Relaxed structures from a DFT study of the fcc Cu(111) / CsCl-type OsSi(110) junction

They can include metastable forms and reference structures, such as a clean host or a free molecule. Learned potentials proposed many of the starting structures, and made any amorphous part.

The stack (Cu88Os40Si40), relaxed in r2SCAN under constraints:
168
Lattice="5.071 0 0 -1.4796 19.4424 0 0 0 32" pbc="T T F"
Cu 0.048 1.341 6.5
Cu 2.584 1.341 6.5
Cu 1.293 3.501 6.5
Cu 3.828 3.501 6.5
Cu 0.001 5.661 6.5
Cu 2.537 5.661 6.5
Cu 1.246 7.821 6.5
Cu 3.781 7.821 6.5
Cu -0.046 9.982 6.5
Cu 2.49 9.982 6.5
Cu 1.198 12.142 6.5
Cu 3.734 12.142 6.5
Cu -0.093 14.302 6.5
Cu 2.443 14.302 6.5
Cu 1.151 16.463 6.5
Cu 3.687 16.463 6.5
Cu -0.14 18.623 6.5
Cu 2.396 18.623 6.5
Cu 1.311 0.64 8.572
Cu 3.847 0.64 8.572
Cu 0.02 2.801 8.572
Cu 2.555 2.801 8.572
Cu 1.264 4.961 8.572
Cu 3.8 4.961 8.572
Cu -0.027 7.121 8.572
Cu 2.508 7.121 8.572
Cu 1.217 9.282 8.572
Cu 3.753 9.282 8.572
Cu -0.074 11.442 8.572
Cu 2.461 11.442 8.572
Cu 1.17 13.602 8.572
Cu 3.705 13.602 8.572
Cu -0.121 15.762 8.572
Cu 2.414 15.762 8.572
Cu 1.123 17.923 8.572
Cu 3.658 17.923 8.572
Cu 1.295 2.093 10.633
Cu 2.552 4.245 10.632
Cu 1.252 6.425 10.637
Cu 3.782 6.422 10.64
Cu 3.718 10.747 10.648
Cu 1.179 10.754 10.65
Cu -0.11 12.914 10.629
Cu 2.427 12.92 10.631
Cu 1.122 15.077 10.621
Cu 3.66 15.079 10.62
Cu -0.173 17.229 10.618
Cu 2.363 17.231 10.615
Cu -1.451 19.387 10.612
Cu 1.082 19.383 10.626
Cu 3.828 2.092 10.653
Cu 0.023 4.251 10.654
Cu -0.071 8.59 10.661
Cu 2.475 8.584 10.654
Cu 2.577 1.34 12.739
Cu 0.073 1.357 12.718
Cu 1.36 3.479 12.747
Cu 3.887 3.511 12.748
Cu 2.532 5.642 12.686
Cu 0.005 5.7 12.703
Cu 1.162 7.877 12.725
Cu -0.094 10.069 12.749
Cu 2.43 10.054 12.715
Cu 1.158 12.271 12.703
Cu 3.688 12.256 12.694
Cu -0.176 14.443 12.688
Cu 2.367 14.453 12.684
Cu 1.06 16.595 12.698
Cu 3.592 16.584 12.688
Cu -0.217 18.686 12.679
Cu 2.358 18.7 12.677
Cu 3.703 7.842 12.759
Cu 3.894 1.912 14.722
Cu 0.257 4.348 14.733
Cu 2.234 6.896 14.719
Cu 2.461 11.539 14.74
Cu 3.594 13.807 14.741
Cu 1.07 13.89 14.718
Cu 1.047 18.533 14.728
Cu 2.821 4.3 14.837
Cu 1.177 9.25 14.836
Cu 3.705 9.293 14.761
Cu -0.067 11.617 14.765
Cu -0.277 16.111 14.769
Cu 2.252 16.2 14.769
Cu 1.376 1.819 14.891
Cu -0.292 6.891 14.87
Cu 3.556 18.751 14.862
Si 4.024 5.409 16.791
Si 0.775 15.152 16.846
Si 2.456 17.587 16.825
Si 0.601 0.57 16.87
Os 3.14 0.578 16.894
Os -0.191 2.97 16.93
Si 2.336 2.991 16.859
Os 1.493 5.415 16.891
Si 0.725 7.845 16.875
Si 2.425 10.259 16.853
Si -0.941 12.693 16.866
Os 1.6 12.678 16.941
Os 3.298 15.194 16.943
Os -0.087 17.631 16.939
Os 3.25 7.82 16.952
Os -0.106 10.218 16.976
Si 3.997 1.77 18.91
Si 0.648 4.216 18.901
Os 3.183 4.211 18.943
Si 2.362 6.62 18.911
Si 4.085 9.053 18.945
Si 0.739 11.49 18.923
Os -0.089 13.924 18.946
Si 2.448 13.928 18.899
Si -0.912 16.366 18.919
Si 0.807 18.799 18.911
Os 1.473 1.771 18.965
Os -0.155 6.629 18.972
Os 1.576 9.06 18.986
Os 3.282 11.497 18.969
Os 1.604 16.361 18.958
Os 3.318 18.795 18.969
Si 0.606 0.559 21.014
Os 3.141 0.562 21.03
Os -0.21 2.991 21.013
Si 2.33 2.991 21.012
Os 1.518 5.411 21.023
Si 4.049 5.416 21.015
Si 0.698 7.84 21.013
Os 3.236 7.84 21.034
Os -0.123 10.276 21.03
Si 2.415 10.279 21.02
Si -0.944 12.711 21.009
Os 1.588 12.712 21.021
Si 0.768 15.142 21.007
Os 3.304 15.142 21.015
Os -0.057 17.576 21.023
Si 2.477 17.573 21.013
Os 1.472 1.772 23.076
Si 4.007 1.772 23.076
Si 0.653 4.203 23.076
Os 3.188 4.203 23.076
Os -0.166 6.633 23.076
Si 2.369 6.633 23.076
Os 1.551 9.063 23.076
Si 4.086 9.063 23.076
Si 0.732 11.494 23.076
Os 3.267 11.494 23.076
Os -0.087 13.924 23.076
Si 2.448 13.924 23.076
Si -0.906 16.354 23.076
Os 1.63 16.354 23.076
Si 0.811 18.784 23.076
Os 3.346 18.784 23.076
Si 0.613 0.557 25.146
Os 3.149 0.557 25.146
Os -0.206 2.987 25.146
Si 2.33 2.987 25.146
Os 1.511 5.418 25.146
Si 4.047 5.418 25.146
Si 0.692 7.848 25.146
Os 3.228 7.848 25.146
Os -0.127 10.278 25.146
Si 2.409 10.278 25.146
Si -0.945 12.709 25.146
Os 1.59 12.709 25.146
Si 0.771 15.139 25.146
Os 3.307 15.139 25.146
Os -0.048 17.569 25.146
Si 2.488 17.569 25.146

The stack (Cu88Os40Si40), relaxed in r2SCAN under constraints:
168
Lattice="5.071 0 0 -1.4796 19.4424 0 0 0 32" pbc="T T F"
Cu 0.048 1.341 6.5
Cu 2.584 1.341 6.5
Cu 1.293 3.501 6.5
Cu 3.828 3.501 6.5
Cu 0.001 5.661 6.5
Cu 2.537 5.661 6.5
Cu 1.246 7.821 6.5
Cu 3.781 7.821 6.5
Cu -0.046 9.982 6.5
Cu 2.49 9.982 6.5
Cu 1.198 12.142 6.5
Cu 3.734 12.142 6.5
Cu -0.093 14.302 6.5
Cu 2.443 14.302 6.5
Cu 1.151 16.463 6.5
Cu 3.687 16.463 6.5
Cu -0.14 18.623 6.5
Cu 2.396 18.623 6.5
Cu 1.311 0.64 8.572
Cu 3.847 0.64 8.572
Cu 0.02 2.801 8.572
Cu 2.555 2.801 8.572
Cu 1.264 4.961 8.572
Cu 3.8 4.961 8.572
Cu -0.027 7.121 8.572
Cu 2.508 7.121 8.572
Cu 1.217 9.282 8.572
Cu 3.753 9.282 8.572
Cu -0.074 11.442 8.572
Cu 2.461 11.442 8.572
Cu 1.17 13.602 8.572
Cu 3.705 13.602 8.572
Cu -0.121 15.762 8.572
Cu 2.414 15.762 8.572
Cu 1.123 17.923 8.572
Cu 3.658 17.923 8.572
Cu 1.308 2.083 10.633
Cu 0.027 4.255 10.646
Cu 2.556 4.251 10.64
Cu 1.237 6.423 10.646
Cu 3.717 10.748 10.638
Cu 1.181 10.754 10.639
Cu -0.117 12.913 10.622
Cu 2.421 12.917 10.625
Cu 1.118 15.07 10.618
Cu 3.654 15.07 10.617
Cu -0.17 17.219 10.619
Cu 2.367 17.224 10.611
Cu -1.439 19.379 10.619
Cu 1.095 19.375 10.639
Cu 3.844 2.089 10.661
Cu 3.76 6.425 10.652
Cu -0.073 8.589 10.658
Cu 2.469 8.583 10.651
Cu 0.114 1.322 12.739
Cu 1.364 3.455 12.709
Cu 3.899 3.52 12.731
Cu -0.07 5.715 12.704
Cu 2.46 5.655 12.735
Cu 1.163 7.883 12.725
Cu -0.085 10.091 12.725
Cu 2.441 10.073 12.701
Cu 1.139 12.284 12.686
Cu 3.672 12.27 12.688
Cu -0.191 14.436 12.691
Cu 2.352 14.436 12.687
Cu 3.592 16.543 12.68
Cu 1.081 16.558 12.688
Cu -0.184 18.636 12.696
Cu 2.397 18.653 12.686
Cu 2.634 1.322 12.763
Cu 3.706 7.878 12.76
Cu 4.01 2.063 14.73
Cu 0.665 4.555 14.723
Cu 2.367 7.033 14.746
Cu 2.412 11.596 14.721
Cu -0.109 11.682 14.739
Cu 1.02 13.97 14.732
Cu -0.256 16.229 14.746
Cu 1.101 18.954 14.712
Cu 1.222 9.329 14.784
Cu 3.756 9.391 14.77
Cu 3.549 13.874 14.767
Cu 2.255 16.402 14.833
Cu 1.503 1.99 14.874
Cu 3.223 4.542 14.869
Cu -0.161 7.005 14.853
Cu -1.434 18.953 14.883
Si 2.582 3.135 16.827
Si 4.314 5.56 16.842
Si 1.011 15.305 16.829
Si 0.871 0.712 16.872
Os 3.412 0.708 16.918
Os 0.052 3.122 16.909
Os 1.772 5.55 16.925
Si 0.973 7.979 16.861
Si 2.668 10.402 16.856
Si -0.683 12.856 16.863
Os 1.849 12.876 16.931
Os 3.536 15.357 16.945
Si 2.722 17.737 16.852
Os 0.19 17.759 16.905
Os 3.508 7.947 16.969
Os 0.144 10.368 16.962
Si 4.259 1.928 18.909
Si 0.903 4.347 18.906
Si 2.62 6.768 18.932
Si 4.344 9.202 18.938
Si 0.992 11.642 18.904
Os 0.153 14.073 18.949
Si 2.698 14.08 18.907
Si -0.653 16.518 18.916
Si 1.06 18.936 18.909
Os 1.726 1.923 18.958
Os 3.448 4.35 18.958
Os 0.108 6.775 18.983
Os 1.827 9.21 18.981
Os 3.527 11.643 18.952
Os 1.854 16.511 18.966
Os 3.592 18.934 18.967
Si 0.866 0.707 21.015
Os 3.4 0.707 21.021
Os 0.05 3.133 21.02
Si 2.587 3.135 21.016
Os 1.774 5.556 21.03
Si 4.306 5.56 21.015
Si 0.953 7.992 21.018
Os 3.488 7.989 21.034
Os 0.127 10.427 21.025
Si 2.666 10.427 21.014
Si -0.693 12.859 21.006
Os 1.842 12.858 21.016
Si 1.019 15.29 21.01
Os 3.555 15.29 21.018
Os 0.197 17.723 21.028
Si 2.734 17.718 21.014
Os 1.725 1.919 23.077
Si 4.261 1.919 23.077
Si 0.907 4.35 23.077
Os 3.442 4.35 23.077
Os 0.088 6.78 23.077
Si 2.623 6.78 23.077
Os 1.804 9.21 23.077
Si 4.34 9.21 23.077
Si 0.986 11.641 23.077
Os 3.521 11.641 23.077
Os 0.167 14.071 23.077
Si 2.702 14.071 23.077
Si -0.652 16.501 23.077
Os 1.883 16.501 23.077
Si 1.065 18.931 23.077
Os 3.6 18.931 23.077
Si 0.867 0.704 25.147
Os 3.403 0.704 25.147
Os 0.048 3.135 25.147
Si 2.584 3.135 25.147
Os 1.765 5.565 25.147
Si 4.3 5.565 25.147
Si 0.946 7.995 25.147
Os 3.482 7.995 25.147
Os 0.127 10.425 25.147
Si 2.663 10.425 25.147
Si -0.692 12.856 25.147
Os 1.844 12.856 25.147
Si 1.025 15.286 25.147
Os 3.561 15.286 25.147
Os 0.206 17.716 25.147
Si 2.742 17.716 25.147

The stack (Cu88Os40Si40), relaxed in r2SCAN under constraints:
168
Lattice="5.071 0 0 -1.4796 19.4424 0 0 0 32" pbc="T T F"
Cu 0.048 1.341 6.5
Cu 2.584 1.341 6.5
Cu 1.293 3.501 6.5
Cu 3.828 3.501 6.5
Cu 0.001 5.661 6.5
Cu 2.537 5.661 6.5
Cu 1.246 7.821 6.5
Cu 3.781 7.821 6.5
Cu -0.046 9.982 6.5
Cu 2.49 9.982 6.5
Cu 1.198 12.142 6.5
Cu 3.734 12.142 6.5
Cu -0.093 14.302 6.5
Cu 2.443 14.302 6.5
Cu 1.151 16.463 6.5
Cu 3.687 16.463 6.5
Cu -0.14 18.623 6.5
Cu 2.396 18.623 6.5
Cu 1.311 0.64 8.572
Cu 3.847 0.64 8.572
Cu 0.02 2.801 8.572
Cu 2.555 2.801 8.572
Cu 1.264 4.961 8.572
Cu 3.8 4.961 8.572
Cu -0.027 7.121 8.572
Cu 2.508 7.121 8.572
Cu 1.217 9.282 8.572
Cu 3.753 9.282 8.572
Cu -0.074 11.442 8.572
Cu 2.461 11.442 8.572
Cu 1.17 13.602 8.572
Cu 3.705 13.602 8.572
Cu -0.121 15.762 8.572
Cu 2.414 15.762 8.572
Cu 1.123 17.923 8.572
Cu 3.658 17.923 8.572
Cu 3.792 2.1 10.645
Cu 2.527 4.244 10.622
Cu -0.008 4.252 10.608
Cu 1.252 6.408 10.598
Cu 3.786 6.407 10.608
Cu -0.042 8.575 10.615
Cu 2.493 8.574 10.613
Cu 1.194 10.741 10.634
Cu 3.724 10.741 10.642
Cu 2.438 12.9 10.647
Cu 3.687 15.059 10.642
Cu -0.163 17.235 10.64
Cu 2.38 17.244 10.647
Cu 1.26 2.093 10.652
Cu -0.103 12.905 10.667
Cu 1.152 15.069 10.664
Cu -1.473 19.394 10.661
Cu 1.057 19.395 10.661
Cu -0.051 1.475 12.745
Cu 1.256 3.605 12.693
Cu 3.831 3.617 12.694
Cu 0.015 5.716 12.658
Cu 2.546 5.705 12.669
Cu 1.232 7.818 12.656
Cu 3.775 7.823 12.671
Cu -0.088 9.975 12.695
Cu 2.438 9.959 12.702
Cu 1.177 12.152 12.729
Cu 2.462 14.325 12.74
Cu 3.636 16.503 12.698
Cu 1.109 16.579 12.707
Cu 2.511 1.488 12.77
Cu 3.693 12.137 12.757
Cu -0.082 14.36 12.774
Cu -0.274 18.713 12.755
Cu 2.257 18.768 12.753
Cu 1.181 0.807 14.729
Cu 2.58 3.405 14.74
Cu 2.51 8.155 14.73
Cu -0.009 8.274 14.744
Cu 1.347 15.266 14.724
Cu 3.283 17.801 14.721
Cu 1.351 5.78 14.768
Cu 3.881 5.932 14.768
Cu 3.652 10.478 14.773
Cu 1.123 10.574 14.763
Cu -0.121 12.844 14.764
Cu 3.702 0.854 14.908
Cu 0.058 3.299 14.866
Cu 2.408 12.89 14.866
Cu 3.881 15.264 14.889
Cu 0.722 17.844 14.871
Si 1.184 4.478 16.843
Si -0.385 16.672 16.811
Os 1.987 2.047 16.933
Si 4.528 2.061 16.892
Os 3.724 4.439 16.943
Os 0.348 6.885 16.934
Si 2.871 6.923 16.85
Si -0.49 9.392 16.869
Os 2.038 9.414 16.943
Si 1.215 11.828 16.868
Si 2.927 14.242 16.892
Os 2.149 16.667 16.899
Os -1.221 19.1 16.936
Si 1.323 19.088 16.884
Os 3.749 11.867 16.98
Os 0.401 14.262 16.955
Si 1.126 0.859 18.932
Si 2.841 3.284 18.928
Si 4.559 5.714 18.915
Si 1.197 8.151 18.897
Os 3.735 8.154 18.944
Si 2.906 10.59 18.929
Si 1.284 15.461 18.919
Si 3 17.865 18.911
Os 3.663 0.861 18.983
Os 0.325 3.287 18.984
Os 2.041 5.719 18.962
Os 0.361 10.585 18.977
Si -0.439 13.028 18.952
Os 2.071 13.022 18.996
Os 3.803 15.453 18.979
Os 0.466 17.869 18.96
Os 1.988 2.073 21.039
Si 4.522 2.078 21.028
Si 1.17 4.508 21.022
Os 3.703 4.505 21.032
Os 0.343 6.938 21.02
Si 2.88 6.937 21.012
Si -0.479 9.367 21.015
Os 2.061 9.366 21.026
Si 1.233 11.799 21.028
Os 3.77 11.802 21.038
Os 0.412 14.238 21.042
Si 2.951 14.237 21.024
Si -0.399 16.661 21.027
Os 2.133 16.665 21.033
Os -1.21 19.086 21.028
Si 1.321 19.086 21.026
Si 1.123 0.863 23.085
Os 3.658 0.863 23.085
Os 0.304 3.293 23.085
Si 2.839 3.293 23.085
Os 2.02 5.724 23.085
Si 4.556 5.724 23.085
Si 1.202 8.154 23.085
Os 3.737 8.154 23.085
Os 0.383 10.584 23.085
Si 2.918 10.584 23.085
Si -0.436 13.014 23.085
Os 2.099 13.014 23.085
Si 1.281 15.445 23.085
Os 3.816 15.445 23.085
Os 0.462 17.875 23.085
Si 2.997 17.875 23.085
Os 1.981 2.078 25.155
Si 4.516 2.078 25.155
Si 1.162 4.508 25.155
Os 3.698 4.508 25.155
Os 0.343 6.939 25.155
Si 2.879 6.939 25.155
Si -0.476 9.369 25.155
Os 2.06 9.369 25.155
Si 1.241 11.799 25.155
Os 3.777 11.799 25.155
Os 0.422 14.23 25.155
Si 2.958 14.23 25.155
Si -0.397 16.66 25.155
Os 2.139 16.66 25.155
Os -1.215 19.09 25.155
Si 1.32 19.09 25.155

The stack (Cu90Os40Si40), relaxed in r2SCAN under constraints:
170
Lattice="5.071 0 0 -1.4796 19.4424 0 0 0 32" pbc="T T F"
Cu 0.048 1.341 6.5
Cu 2.584 1.341 6.5
Cu 1.293 3.501 6.5
Cu 3.828 3.501 6.5
Cu 0.001 5.661 6.5
Cu 2.537 5.661 6.5
Cu 1.246 7.821 6.5
Cu 3.781 7.821 6.5
Cu -0.046 9.982 6.5
Cu 2.49 9.982 6.5
Cu 1.198 12.142 6.5
Cu 3.734 12.142 6.5
Cu -0.093 14.302 6.5
Cu 2.443 14.302 6.5
Cu 1.151 16.463 6.5
Cu 3.687 16.463 6.5
Cu -0.14 18.623 6.5
Cu 2.396 18.623 6.5
Cu 1.311 0.64 8.572
Cu 3.847 0.64 8.572
Cu 0.02 2.801 8.572
Cu 2.555 2.801 8.572
Cu 1.264 4.961 8.572
Cu 3.8 4.961 8.572
Cu -0.027 7.121 8.572
Cu 2.508 7.121 8.572
Cu 1.217 9.282 8.572
Cu 3.753 9.282 8.572
Cu -0.074 11.442 8.572
Cu 2.461 11.442 8.572
Cu 1.17 13.602 8.572
Cu 3.705 13.602 8.572
Cu -0.121 15.762 8.572
Cu 2.414 15.762 8.572
Cu 1.123 17.923 8.572
Cu 3.658 17.923 8.572
Cu -0.012 4.253 10.639
Cu 2.527 4.254 10.628
Cu 1.216 6.419 10.616
Cu 3.756 6.419 10.611
Cu -0.076 8.581 10.617
Cu 2.457 8.577 10.611
Cu 1.177 10.743 10.627
Cu 3.715 10.736 10.605
Cu -0.089 12.904 10.605
Cu 2.441 12.909 10.632
Cu 1.169 15.075 10.616
Cu 3.699 15.081 10.643
Cu 1.287 2.097 10.661
Cu 3.823 2.093 10.671
Cu -0.13 17.241 10.666
Cu 2.406 17.238 10.651
Cu -1.435 19.39 10.679
Cu 1.103 19.387 10.685
Cu 3.737 12.169 12.643
Cu -0.054 14.337 12.648
Cu 1.257 3.584 12.711
Cu 3.776 3.587 12.729
Cu 2.461 5.743 12.659
Cu -0.093 5.751 12.689
Cu 1.144 7.889 12.682
Cu 3.698 7.888 12.668
Cu -0.103 10.036 12.685
Cu 2.431 10.023 12.667
Cu 1.185 12.187 12.702
Cu 2.459 14.347 12.702
Cu 1.173 16.509 12.711
Cu 3.692 16.536 12.748
Cu 0.032 1.418 12.787
Cu 2.542 1.421 12.783
Cu -0.177 18.706 12.8
Cu 2.379 18.683 12.79
Cu 1.134 5.154 14.691
Cu 2.355 7.262 14.685
Cu 3.687 9.354 14.727
Cu 2.555 11.46 14.699
Cu 3.847 13.549 14.657
Cu -0.072 15.672 14.706
Cu 3.829 0.729 14.816
Cu -0.002 2.989 14.779
Cu 3.661 5.147 14.809
Cu -0.173 7.276 14.837
Cu 1.185 9.374 14.77
Cu -0.008 11.44 14.804
Cu 1.314 13.541 14.841
Cu 2.462 15.691 14.816
Cu 1.052 17.871 14.793
Cu 2.529 2.96 14.86
Cu 1.292 0.718 14.997
Cu 3.572 17.903 14.96
Si 2.367 9.21 16.935
Si 2.29 1.899 17.013
Si 4.041 4.299 17.002
Si 0.711 6.736 16.977
Os 3.214 6.76 17.039
Os -0.184 9.231 17.029
Os 1.496 11.676 17.037
Si 3.999 11.696 16.952
Si 0.62 14.156 17.009
Os 3.181 14.157 17.038
Si 2.39 16.583 17.02
Si -0.922 18.974 17.042
Os 4.825 1.88 17.093
Os 1.499 4.276 17.053
Os -0.145 16.609 17.07
Os 1.609 18.974 17.084
Si 2.338 5.564 19.013
Si 4.043 8.008 19.007
Si 0.66 10.446 19.01
Si 2.355 12.89 19.008
Si -1.003 15.323 19.027
Os 1.421 0.72 19.132
Si 3.948 0.721 19.087
Si 0.614 3.142 19.055
Os 3.16 3.145 19.112
Os -0.187 5.565 19.071
Os 1.507 8.004 19.053
Os 3.197 10.449 19.058
Os -0.187 12.893 19.06
Os 1.524 15.323 19.09
Si 0.737 17.747 19.072
Os 3.26 17.743 19.124
Si 3.997 4.374 21.144
Si 0.643 6.802 21.126
Os 3.179 6.798 21.131
Os -0.186 9.228 21.129
Si 2.348 9.231 21.119
Os 1.511 11.662 21.129
Si 4.048 11.657 21.122
Si 0.69 14.087 21.136
Os 3.226 14.09 21.14
Si 2.275 1.945 21.162
Os 4.81 1.938 21.167
Os 1.459 4.37 21.151
Os -0.122 16.521 21.159
Si 2.413 16.516 21.155
Si -0.931 18.95 21.165
Os 1.604 18.951 21.172
Os 1.407 0.724 23.202
Si 3.942 0.724 23.202
Si 0.588 3.154 23.202
Os 3.124 3.154 23.202
Os -0.231 5.585 23.202
Si 2.305 5.585 23.202
Os 1.486 8.015 23.202
Si 4.021 8.015 23.202
Si 0.667 10.445 23.202
Os 3.203 10.445 23.202
Os -0.152 12.876 23.202
Si 2.384 12.876 23.202
Si -0.971 15.306 23.202
Os 1.565 15.306 23.202
Si 0.746 17.736 23.202
Os 3.282 17.736 23.202
Si 2.265 1.939 25.272
Os 4.801 1.939 25.272
Os 1.446 4.369 25.272
Si 3.982 4.369 25.272
Si 0.627 6.8 25.272
Os 3.163 6.8 25.272
Os -0.191 9.23 25.272
Si 2.344 9.23 25.272
Os 1.525 11.66 25.272
Si 4.061 11.66 25.272
Si 0.707 14.091 25.272
Os 3.242 14.091 25.272
Os -0.112 16.521 25.272
Si 2.423 16.521 25.272
Si -0.931 18.951 25.272
Os 1.604 18.951 25.272

The stack (Cu90Os40Si40), relaxed in r2SCAN under constraints:
170
Lattice="5.071 0 0 -1.4796 19.4424 0 0 0 32" pbc="T T F"
Cu 0.048 1.341 6.5
Cu 2.584 1.341 6.5
Cu 1.293 3.501 6.5
Cu 3.828 3.501 6.5
Cu 0.001 5.661 6.5
Cu 2.537 5.661 6.5
Cu 1.246 7.821 6.5
Cu 3.781 7.821 6.5
Cu -0.046 9.982 6.5
Cu 2.49 9.982 6.5
Cu 1.198 12.142 6.5
Cu 3.734 12.142 6.5
Cu -0.093 14.302 6.5
Cu 2.443 14.302 6.5
Cu 1.151 16.463 6.5
Cu 3.687 16.463 6.5
Cu -0.14 18.623 6.5
Cu 2.396 18.623 6.5
Cu 1.311 0.64 8.572
Cu 3.847 0.64 8.572
Cu 0.02 2.801 8.572
Cu 2.555 2.801 8.572
Cu 1.264 4.961 8.572
Cu 3.8 4.961 8.572
Cu -0.027 7.121 8.572
Cu 2.508 7.121 8.572
Cu 1.217 9.282 8.572
Cu 3.753 9.282 8.572
Cu -0.074 11.442 8.572
Cu 2.461 11.442 8.572
Cu 1.17 13.602 8.572
Cu 3.705 13.602 8.572
Cu -0.121 15.762 8.572
Cu 2.414 15.762 8.572
Cu 1.123 17.923 8.572
Cu 3.658 17.923 8.572
Cu 2.53 4.25 10.646
Cu 1.249 6.41 10.645
Cu 3.787 6.403 10.613
Cu -0.034 8.581 10.588
Cu 2.496 8.582 10.614
Cu 1.19 10.764 10.594
Cu 3.722 10.76 10.61
Cu -0.119 12.924 10.635
Cu 2.414 12.928 10.633
Cu -1.44 19.388 10.647
Cu 1.281 2.101 10.653
Cu 3.821 2.105 10.657
Cu -0.004 4.254 10.667
Cu 1.127 15.073 10.653
Cu 3.659 15.078 10.665
Cu -0.154 17.23 10.659
Cu 2.382 17.228 10.653
Cu 1.099 19.39 10.651
Cu 3.811 7.866 12.615
Cu -0.063 10.045 12.605
Cu 2.434 10.068 12.64
Cu 2.548 1.424 12.737
Cu -0.005 5.731 12.743
Cu 2.548 5.71 12.703
Cu 1.243 7.894 12.674
Cu 1.129 12.214 12.687
Cu 3.638 12.222 12.684
Cu -0.174 14.365 12.742
Cu 1.109 16.52 12.736
Cu -0.17 18.7 12.728
Cu 2.371 18.695 12.735
Cu 0.007 1.42 12.752
Cu 1.265 3.569 12.767
Cu 3.795 3.579 12.765
Cu 2.367 14.37 12.761
Cu 3.643 16.534 12.763
Cu 2.601 7.244 14.637
Cu 3.705 9.356 14.551
Cu -0.236 11.461 14.643
Cu 1.255 0.725 14.793
Cu 3.782 0.684 14.835
Cu 1.339 5.104 14.802
Cu 0.06 7.248 14.837
Cu 1.166 9.361 14.768
Cu 2.299 11.462 14.823
Cu 1.041 13.59 14.806
Cu -0.127 15.771 14.837
Cu 1.13 17.944 14.782
Cu 3.68 17.986 14.836
Cu -0.018 2.894 14.865
Cu 2.509 2.909 14.86
Cu 3.853 5.104 14.888
Cu 3.591 13.594 14.862
Cu 2.405 15.786 14.864
Si 1.126 2.023 16.955
Si 2.768 4.419 16.968
Si 3.059 11.794 17.036
Si -0.334 14.222 16.954
Si 1.305 16.624 16.953
Si 3.012 19.046 16.984
Os 3.648 2.055 17.091
Os 0.245 4.467 17.09
Si 4.464 6.843 17.056
Os 1.956 6.874 17.054
Si 1.237 9.319 17.116
Os 3.771 9.312 17.05
Os 0.496 11.758 17.053
Os 2.194 14.177 17.089
Os -1.213 16.594 17.091
Os 0.477 19.047 17.062
Si 2.808 0.81 19.042
Si 2.884 8.096 19.037
Si -0.431 10.543 19.034
Si -0.37 17.833 19.041
Os 0.277 0.813 19.094
Os 1.972 3.25 19.106
Si 4.515 3.236 19.067
Si 1.149 5.665 19.061
Os 3.675 5.686 19.115
Os 0.35 8.106 19.113
Os 2.107 10.531 19.109
Si 1.295 12.975 19.055
Os 3.842 12.954 19.107
Os 0.467 15.394 19.103
Si 2.996 15.406 19.063
Os 2.161 17.832 19.093
Si 1.308 16.614 21.147
Si 3.016 19.041 21.144
Si 1.132 2.026 21.15
Os 3.67 2.028 21.16
Os 0.301 4.461 21.163
Si 2.835 4.455 21.16
Si -0.516 6.889 21.164
Os 2.021 6.891 21.17
Si 1.225 9.321 21.161
Os 3.76 9.321 21.168
Os 0.427 11.751 21.165
Si 2.963 11.755 21.16
Si -0.393 14.186 21.155
Os 2.142 14.181 21.16
Os -1.23 16.614 21.159
Os 0.48 19.042 21.161
Os 0.284 0.815 23.216
Si 2.82 0.815 23.216
Os 2.001 3.245 23.216
Si 4.536 3.245 23.216
Si 1.182 5.675 23.216
Os 3.718 5.675 23.216
Os 0.363 8.106 23.216
Si 2.899 8.106 23.216
Si -0.456 10.536 23.216
Os 2.08 10.536 23.216
Si 1.261 12.966 23.216
Os 3.797 12.966 23.216
Os 0.442 15.397 23.216
Si 2.978 15.397 23.216
Si -0.377 17.827 23.216
Os 2.159 17.827 23.216
Si 1.143 2.03 25.286
Os 3.678 2.03 25.286
Os 0.324 4.46 25.286
Si 2.859 4.46 25.286
Si -0.495 6.891 25.286
Os 2.04 6.891 25.286
Si 1.222 9.321 25.286
Os 3.757 9.321 25.286
Os 0.403 11.751 25.286
Si 2.938 11.751 25.286
Si -0.416 14.181 25.286
Os 2.119 14.181 25.286
Os -1.235 16.612 25.286
Si 1.301 16.612 25.286
Os 0.482 19.042 25.286
Si 3.017 19.042 25.286
